Relaxed structures: P42/mnm ZnSb2O6(100) on Imm2 SrSi6N8(100)

1 cell of ZnSb2O6(100) on 1 of SrSi6N8(100), with [010] along [001]; the film is strained by +3.0% and −0.3% in the plane and −1.6% along its normal. The learned potential PET-MAD placed the film on the substrate, for up to three pairs of terminations. DFT then relaxed up to 6 Å on each side of the interface, with the rest of the substrate held and the rest of the film rigid, and the same atoms of each slab alone.

The interface (40 N, 48 O, 16 Sb, 30 Si, 5 Sr and 8 Zn atoms), relaxed in r2SCAN+rVV10:
147
Lattice="4.8067 0 0 0 9.2684 0 0 0 51.2" pbc="T T F"
N 0.351 4.637 6.506
N 3.149 2.546 7.325
Si 4.588 3.321 7.299
Si 4.583 5.946 7.305
N 3.149 6.727 7.325
Si 2.374 3.364 8.601
Si 2.373 5.908 8.601
N 0.699 2.849 8.688
N 0.699 6.42 8.691
Sr 4.745 9.264 8.964
N 3.056 2.812 10.145
N 3.057 6.452 10.148
Si 4.763 3.138 10.293
Si 4.765 6.125 10.296
N 2.616 9.266 10.325
N 0.305 4.631 10.95
Si 2.351 1.507 11.041
Si 2.351 7.758 11.041
N 0.641 1.814 11.197
N 0.641 7.451 11.2
Si 4.715 1.177 12.635
N 3.054 1.702 12.635
Sr 2.403 4.634 12.635
N 3.054 7.567 12.635
Si 4.715 8.091 12.635
N 0.646 1.829 14.067
N 0.646 7.439 14.067
Si 2.349 1.487 14.235
Si 2.349 7.781 14.235
N 0.268 4.634 14.273
N 2.671 0 14.93
Si 4.753 3.147 14.967
Si 4.753 6.121 14.967
N 3.05 2.805 15.136
N 3.05 6.463 15.136
Sr 0 0 16.567
N 0.65 2.933 16.567
Si 2.312 3.457 16.567
Si 2.312 5.812 16.567
N 0.65 6.336 16.567
N 3.05 2.805 17.998
N 3.05 6.463 17.998
N 2.671 0 18.204
Si 4.753 3.147 18.167
Si 4.753 6.121 18.167
Si 2.349 1.487 18.899
N 0.268 4.634 18.861
Si 2.349 7.781 18.899
N 0.646 1.829 19.067
N 0.646 7.439 19.067
Si 4.715 1.177 20.499
N 3.054 1.702 20.499
Sr 2.403 4.634 20.499
N 3.054 7.567 20.499
Si 4.715 8.091 20.499
N 0.653 1.832 21.909
N 0.653 7.435 21.909
N 0.18 4.633 22.015
Si 2.348 1.485 22.113
Si 2.347 7.782 22.113
N 2.647 -0.001 22.844
Si 4.747 3.162 22.772
Si 4.747 6.105 22.772
N 3.06 2.78 23.044
N 3.06 6.488 23.044
N 0.658 2.978 24.333
N 0.658 6.288 24.333
Si 2.324 3.452 24.473
Si 2.325 5.815 24.473
Sr 0.017 9.267 24.503
Si 4.801 3.139 25.931
Si 4.801 6.127 25.932
N 3.072 2.914 26.009
N 3.072 6.352 26.008
O 2.947 9.267 26.363
O 0.599 1.705 26.497
N 0.534 4.633 26.499
O 0.598 7.561 26.499
Sb 2.311 1.551 27.459
Sb 2.311 7.714 27.459
Zn 2.212 4.632 27.604
O 1.583 9.267 28.483
O 1.544 2.999 28.604
O 1.544 6.266 28.603
O 3.865 1.636 28.726
O 3.866 7.629 28.725
O 3.855 4.632 28.869
Sb 4.735 3.07 29.793
Sb 4.736 6.194 29.792
Zn 4.746 9.267 29.75
O 0.752 4.632 30.714
O 0.789 1.587 30.768
O 0.79 7.677 30.767
O 3.229 3.021 31.103
O 3.23 6.243 31.103
O 3.171 9.267 31.133
Sb 2.317 1.557 32.066
Zn 2.317 4.633 32.065
Sb 2.318 7.708 32.065
O 1.383 3.037 33.004
O 1.383 6.228 33.004
O 1.444 9.266 32.965
O 3.786 1.593 33.422
O 3.788 7.672 33.42
O 3.845 4.632 33.463
Sb 4.721 3.073 34.361
Sb 4.721 6.191 34.361
Zn 4.721 9.266 34.361
O 0.849 1.593 35.299
O 0.788 4.633 35.26
O 0.849 7.67 35.301
O 3.251 3.037 35.717
O 3.252 6.228 35.716
O 3.193 9.267 35.759
Sb 2.317 1.557 36.657
Zn 2.317 4.633 36.656
Sb 2.318 7.708 36.656
O 1.383 3.037 37.596
O 1.383 6.228 37.596
O 1.444 9.266 37.556
O 3.786 1.593 38.013
O 3.788 7.672 38.012
O 3.845 4.632 38.054
Sb 4.721 3.073 38.952
Sb 4.721 6.191 38.952
Zn 4.721 9.266 38.952
O 0.847 1.593 39.89
O 0.787 4.633 39.854
O 0.845 7.672 39.892
O 3.258 3.026 40.324
O 3.258 6.241 40.323
O 3.187 0 40.373
Zn 2.35 4.634 41.204
Sb 2.303 1.549 41.269
Sb 2.303 7.718 41.268
O 1.335 3.062 42.134
O 1.336 6.204 42.136
O 1.381 9.267 42.169
O 3.63 1.639 42.723
O 3.631 7.625 42.719
O 3.693 4.632 42.78
Sb 4.778 3.067 43.526
Sb 4.776 6.196 43.525
Zn 0.138 9.267 43.842
O 0.661 4.633 44.535
O 0.511 1.692 44.685
O 0.503 7.573 44.687

The strained slab of P42/mnm ZnSb2O6(100) alone (48 O, 16 Sb and 8 Zn atoms), relaxed in r2SCAN+rVV10:
72
Lattice="4.8067 0 0 0 9.2684 0 0 0 32" pbc="T T F"
O 2.905 2.921 6.835
O 2.907 6.341 6.836
O 3.065 9.266 7.008
Zn 2.594 4.631 7.644
Sb 2.363 1.557 8.001
Sb 2.364 7.706 8.001
O 1.28 9.265 8.741
O 1.216 2.976 8.8
O 1.216 6.287 8.799
O 3.784 4.631 9.344
O 3.723 1.577 9.387
O 3.723 7.686 9.387
Sb 4.701 3.08 10.246
Sb 4.702 6.183 10.245
Zn 4.746 9.266 10.31
O 0.775 4.632 11.138
O 0.849 1.609 11.197
O 0.85 7.654 11.196
O 3.247 3.032 11.622
O 3.247 6.23 11.622
O 3.18 9.266 11.659
Sb 2.31 1.556 12.557
Zn 2.311 4.632 12.557
Sb 2.311 7.707 12.557
O 1.376 3.036 13.496
O 1.376 6.228 13.496
O 1.437 9.265 13.457
O 3.78 1.593 13.914
O 3.781 7.671 13.912
O 3.839 4.631 13.954
Sb 4.714 3.072 14.853
Sb 4.714 6.19 14.852
Zn 4.714 9.266 14.853
O 0.842 1.592 15.791
O 0.782 4.632 15.752
O 0.842 7.67 15.792
O 3.245 3.036 16.209
O 3.245 6.227 16.208
O 3.187 9.266 16.251
Sb 2.31 1.556 17.149
Zn 2.311 4.632 17.148
Sb 2.311 7.707 17.148
O 1.437 9.265 18.048
O 1.376 3.036 18.087
O 1.376 6.228 18.087
O 3.78 1.593 18.505
O 3.839 4.631 18.546
O 3.781 7.671 18.504
Sb 4.714 3.072 19.444
Sb 4.714 6.19 19.444
Zn 4.714 9.266 19.444
O 0.78 4.632 20.346
O 0.84 1.592 20.382
O 0.839 7.671 20.384
O 3.252 3.025 20.816
O 3.251 6.24 20.815
O 3.181 9.267 20.865
Zn 2.343 4.633 21.696
Sb 2.296 1.548 21.761
Sb 2.296 7.717 21.759
O 1.329 3.062 22.626
O 1.33 6.203 22.628
O 1.374 9.266 22.661
O 3.623 1.639 23.214
O 3.624 7.624 23.211
O 3.686 4.631 23.272
Sb 4.771 3.066 24.017
Sb 4.77 6.195 24.017
Zn 0.132 9.266 24.334
O 0.655 4.632 25.027
O 0.504 1.692 25.177
O 0.497 7.572 25.179
